Relaxed crystal structures

FeO (P21/m), relaxed in r2SCAN+U:
{"group": "P2_1/m", "cell": {"a": 3.301, "b": 4.524, "c": 3.471, "beta": 114.64}, "sites": [["Fe", "2e", 0.1787, 0.25, 0.3098], ["O", "2e", 0.8262, 0.25, 0.6902]]}

FeO (Pnma), relaxed in r2SCAN+U:
{"group": "Pbnm", "cell": {"a": 3.38, "b": 6.167, "c": 4.503}, "sites": [["Fe", "4c", 0.0748, 0.3404, 0.25], ["O", "4c", 0.9504, 0.6569, 0.25]]}

FeO (P3121), relaxed in r2SCAN+U:
{"group": "P3_121", "cell": {"a": 3.091, "c": 7.509}, "sites": [["Fe", "3a", 0.6848, 0, "1/3"], ["O", "3b", 0.6013, 0, "5/6"]]}

FeO (P-1), relaxed in r2SCAN+U:
{"group": "P-1", "cell": {"a": 3.059, "b": 4.478, "c": 5.182, "alpha": 114.85, "beta": 105.31, "gamma": 90.1}, "sites": [["Fe", "1a", 0, 0, 0], ["Fe", "2i", 0.3208, 0.3318, 0.6696], ["O", "1c", 0, 0.5, 0], ["O", "2i", 0.3785, 0.8317, 0.6679]]}
